Relaxed surfaces of Pd3Pb3Bi4 (Cmcm)

Miller indices refer to the conventional cell with roughly a = 4.7 Å, b = 32.7 Å, c = 6.7 Å. A slab's termination, or an adsorbate's site, needn't be the most stable one. Unless it was free, the lattice is the bulk crystal's, which may come from another functional.

A (010) slab (8 Bi, 6 Pb and 6 Pd atoms), relaxed in r2SCAN+rVV10 with the first 9 atoms held:
20
Lattice="4.7205 0 0 0 6.7351 0 0 0 29.2639" pbc="T T F"
Bi 0 0.001 12.292
Bi 0 3.366 12.292
Pd 2.36 5.051 12.266
Pd 0 1.684 14.691
Bi 2.36 3.372 14.723
Bi 2.36 6.731 14.723
Bi 0 0.004 17.126
Bi 0 3.363 17.126
Pd 2.36 5.051 17.157
Pb 0 0.069 7.614
Pb 0 3.303 7.619
Pb 2.36 3.415 9.804
Pb 2.36 6.702 9.804
Pd 0 1.685 10.004
Bi 2.36 0.025 19.601
Pd 0 1.684 19.611
Bi 2.36 3.34 19.598
Pd 2.36 5.049 21.764
Pb 0 0.031 22.055
Pb 0 3.337 22.057

A (010) slab (16 Bi, 12 Pb and 12 Pd atoms), relaxed in r2SCAN+rVV10 with the first 18 atoms held:
40
Lattice="4.7205 0 0 0 13.4702 0 0 0 30.8751" pbc="T T F"
Bi 0 0.001 12.292
Bi 0 3.366 12.292
Pd 2.36 5.051 12.266
Bi 0 6.736 12.292
Bi 0 10.101 12.292
Pd 2.36 11.786 12.266
Pd 0 1.684 14.691
Bi 2.36 3.372 14.723
Bi 2.36 6.731 14.723
Pd 0 8.419 14.691
Bi 2.36 10.107 14.723
Bi 2.36 13.466 14.723
Bi 0 0.004 17.126
Bi 0 3.363 17.126
Bi 0 6.739 17.126
Bi 0 10.099 17.126
Pd 2.36 5.051 17.157
Pd 2.36 11.786 17.157
Pb 0 8.419 7.002
Pb 0 5.585 8.169
Pb 0 11.252 8.169
Pb 2.36 3.4 9.762
Pd 0 8.419 9.829
Pb 2.36 13.438 9.762
Pb 2.36 6.743 9.881
Pb 2.36 10.095 9.881
Pd 0 1.684 10.078
Bi 2.36 0.025 19.546
Bi 2.36 3.343 19.546
Pd 0 1.684 19.585
Bi 2.36 6.759 19.603
Pd 0 8.419 19.591
Bi 2.36 10.079 19.603
Pd 2.36 5.076 21.785
Pd 2.36 11.762 21.785
Pb 0 3.452 22.029
Pb 0 13.385 22.029
Pb 0 6.779 22.063
Pb 0 10.059 22.063
Pb 2.36 1.684 23.232

A (061) slab (24 Bi, 18 Pb and 18 Pd atoms), relaxed in r2SCAN+rVV10:
60
Lattice="4.7205 0 0 -2.3603 26.0328 0 0 0 26.2367" pbc="T T F"
Bi 2.36 13.375 7.214
Pb -0.001 9.215 7.255
Pb 2.36 6.943 7.39
Bi 0.001 17.422 7.684
Pd 2.359 10.66 8.003
Bi 2.361 21.414 8.028
Pb 0.002 3.578 8.325
Bi 0.001 25.465 8.308
Pd 0 14.605 8.359
Pd 2.362 18.606 8.857
Pb 0 11.901 9.16
Pd 0.002 22.682 9.161
Pd 0.002 0.72 9.355
Pd 2.364 4.966 9.358
Bi 2.361 15.804 9.427
Bi 0.002 19.89 9.825
Pb 0.001 6.549 10.025
Pb 2.361 8.867 10.074
Bi 2.362 23.965 10.119
Bi 2.361 2.167 10.165
Pb 2.361 11.927 11.723
Pb 0.001 14.165 11.661
Bi 2.361 18.395 11.873
Bi 2.358 4.969 12.234
Bi 0.001 22.45 12.174
Bi -0.001 0.693 12.259
Pd 2.361 15.596 12.273
Pb -0.001 9.064 12.528
Pd 0.002 19.65 12.989
Pd 2.359 2.131 13.099
Pd 2.361 23.797 13.138
Pd -0.002 6.279 13.247
Pb 0.001 16.865 13.709
Pd 2.36 10.332 13.964
Bi 2.362 20.96 14.003
Bi 0.001 25.236 13.978
Bi -0.001 3.478 14.063
Bi 2.359 7.533 14.363
Pb 2.359 14.002 14.513
Pb -0.001 11.764 14.576
Bi 2.358 1.964 16.118
Bi 2.359 23.761 16.072
Pb 2.36 17.062 16.163
Pb -0.001 19.38 16.212
Bi -0.002 6.039 16.412
Bi 2.36 10.125 16.809
Pd 2.357 20.962 16.878
Pd -0.002 25.209 16.882
Pd -0.002 3.247 17.076
Pb 0 14.028 17.077
Pd 2.358 7.323 17.38
Bi -0.001 0.463 17.928
Pd 0 11.324 17.878
Pb -0.002 22.351 17.912
Bi 2.36 4.515 18.209
Pd 2.362 15.268 18.233
Bi -0.001 8.507 18.552
Pb 2.36 18.986 18.846
Bi 2.361 12.553 19.023
Pb 0.001 16.714 18.982

A (041) slab (16 Bi, 12 Pb and 12 Pd atoms), relaxed in r2SCAN+rVV10 with the first 16 atoms held:
40
Lattice="4.7205 0 0 -2.3603 21.2345 0 0 0 25.7243" pbc="T T F"
Pd 0 8.596 10.924
Bi 0 5.674 11.146
Bi 2.36 15.561 11.741
Pd 2.36 12.638 11.963
Bi 2.36 9.691 12.209
Pb 0 1.444 12.437
Pb 2.36 3.745 12.7
Pb 0 19.599 12.758
Pd 0 16.649 13.028
Bi 0 13.685 13.288
Bi 0 7.808 13.747
Pd 0 4.941 13.924
Pd 2.36 20.566 14.17
Bi 2.36 17.699 14.347
Bi 2.36 11.822 14.806
Pd 2.36 8.858 15.066
Pb 2.361 18.556 7.023
Pb -0.001 15.677 7.359
Pb -0.002 20.74 7.63
Pd -0.002 13.022 8.304
Bi 0 3.749 8.43
Pd -0.002 0.911 8.559
Pd 2.358 16.64 8.98
Bi 2.359 13.841 9.148
Bi 2.36 7.589 9.676
Pd 2.36 4.685 9.839
Pb 2.358 1.842 9.92
Pb -0.002 17.613 10.104
Pb 2.359 19.822 10.1
Bi 0 11.483 10.644
Pb 2.36 0.791 14.993
Pb 2.361 5.981 15.334
Pb -0.001 2.837 15.633
Bi -0.004 15.61 15.974
Pd 0 12.768 16.119
Bi 0 9.886 16.331
Bi 2.354 19.559 16.942
Pd 2.355 16.702 17.053
Bi 2.359 13.783 17.488
Bi -0.006 17.867 18.295

A (021) slab (16 Bi, 12 Pb and 12 Pd atoms), relaxed in r2SCAN+rVV10:
40
Lattice="4.7205 0 0 -2.3603 17.7431 0 0 0 26.5834" pbc="T T F"
Bi 2.36 5.334 7.739
Pd 0 11 7.819
Pb 0 13.786 7.828
Pb 2.36 16.298 8.097
Bi 0 3.249 8.256
Bi 2.36 11.437 8.941
Pd 0 5.824 9.339
Pb 2.36 0.31 9.436
Bi 0 8.725 9.499
Pd 2.36 14.101 9.736
Pd 0 1.468 10.412
Bi 2.36 6.617 10.706
Pd 2.36 9.454 11.074
Pb 0 14.533 11.089
Bi 0 4.017 11.539
Pb 2.36 16.673 11.614
Bi 2.36 12.219 12.042
Pb 2.36 1.834 12.371
Bi 0 9.914 12.654
Pd 2.36 4.845 13.034
Pd 0 12.898 13.55
Bi 2.36 7.829 13.929
Pb 0 15.909 14.212
Bi 0 5.525 14.542
Pb 0 1.07 14.969
Bi 2.36 13.726 15.044
Pb 2.36 3.21 15.495
Pd 0 8.289 15.509
Bi 0 11.126 15.877
Pd 2.36 16.275 16.171
Pd 0 3.642 16.848
Bi 2.36 9.018 17.084
Pb 0 17.433 17.148
Pd 2.36 11.919 17.245
Bi 0 6.306 17.643
Bi 2.36 14.494 18.328
Pb 0 1.445 18.486
Pb 2.36 3.957 18.756
Pd 2.36 6.744 18.764
Bi 0 12.409 18.844
